Relaxed crystal structures

Ag2In2SeS3 (C2), relaxed in rev-vdW-DF2:
{"group": "C2", "cell": {"a": 12.948, "b": 5.908, "c": 5.993, "beta": 117.23}, "sites": [["Ag", "4c", 0.134, 0, 0.8625], ["In", "4c", 0.1252, 0.487, 0.3768], ["Se", "2a", 0, 0.7497, 0], ["S", "2b", 0, 0.248, 0.5], ["S", "4c", 0.2476, 0.2333, 0.2597]]}

In2SnSe4 (C2/m), relaxed in rev-vdW-DF2:
{"group": "C2/m", "cell": {"a": 14.853, "b": 4.097, "c": 6.855, "beta": 112.77}, "sites": [["In", "4i", 0.2676, 0, 0.2859], ["Sn", "2a", 0, 0, 0], ["Se", "4i", 0.1281, 0, 0.4615], ["Se", "4i", 0.3556, 0, 0.0038]]}

In2SnSe4 (Cccm), relaxed in rev-vdW-DF2:
{"group": "Cccm", "cell": {"a": 6.809, "b": 10.671, "c": 10.822}, "sites": [["Sn", "4a", 0, 0, 0.25], ["In", "8l", 0.0044, 0.2762, 0], ["Se", "8k", 0.25, 0.25, 0.187], ["Se", "8l", 0.7837, 0.0651, 0]]}

Hg3BeS4 (I-42m), relaxed in rev-vdW-DF2:
{"group": "I-42m", "cell": {"a": 5.671, "c": 11.21}, "sites": [["Hg", "2a", 0, 0, 0], ["Hg", "4d", 0, 0.5, 0.25], ["Be", "2b", 0, 0, 0.5], ["S", "8i", 0.2153, 0.2153, 0.3905]]}

Ag2InAlTe4 (I-4), relaxed in rev-vdW-DF2:
{"group": "I-4", "cell": {"a": 6.443, "c": 12.497}, "sites": [["Ag", "2a", 0, 0, 0], ["Ag", "2c", 0, 0.5, 0.25], ["In", "2b", 0, 0, 0.5], ["Al", "2d", 0, 0.5, 0.75], ["Te", "8g", 0.237, 0.2558, 0.8691]]}

KCuSe2 (Pmmm), relaxed in rev-vdW-DF2:
{"group": "Pmmm", "cell": {"a": 3.759, "b": 4.845, "c": 5.916}, "sites": [["K", "1a", 0, 0, 0], ["Cu", "1g", 0, 0.5, 0.5], ["Se", "2t", 0.5, 0.5, 0.2496]]}

KCuSe2 (Pnma), relaxed in rev-vdW-DF2:
{"group": "Pnma", "cell": {"a": 7.464, "b": 4.544, "c": 11.185}, "sites": [["K", "4c", 0.1649, 0.25, 0.1264], ["Cu", "4c", 0.4564, 0.25, 0.8619], ["Se", "4c", 0.1124, 0.25, 0.4454], ["Se", "4c", 0.1382, 0.25, 0.8186]]}

KCuSe2 (P-421m), no spin, relaxed in rev-vdW-DF2:
{"group": "P-42_1m", "cell": {"a": 5.608, "c": 7.214}, "sites": [["Cu", "2a", 0, 0, 0], ["K", "2b", 0, 0, 0.5], ["Se", "4e", 0.1576, 0.6576, 0.1674]]}

KCuSe2 (P4/mbm), no spin, relaxed in rev-vdW-DF2:
{"group": "P4/mbm", "cell": {"a": 7.564, "c": 3.569}, "sites": [["K", "2a", 0, 0, 0], ["Cu", "2d", 0, 0.5, 0], ["Se", "4h", 0.1444, 0.6444, 0.5]]}
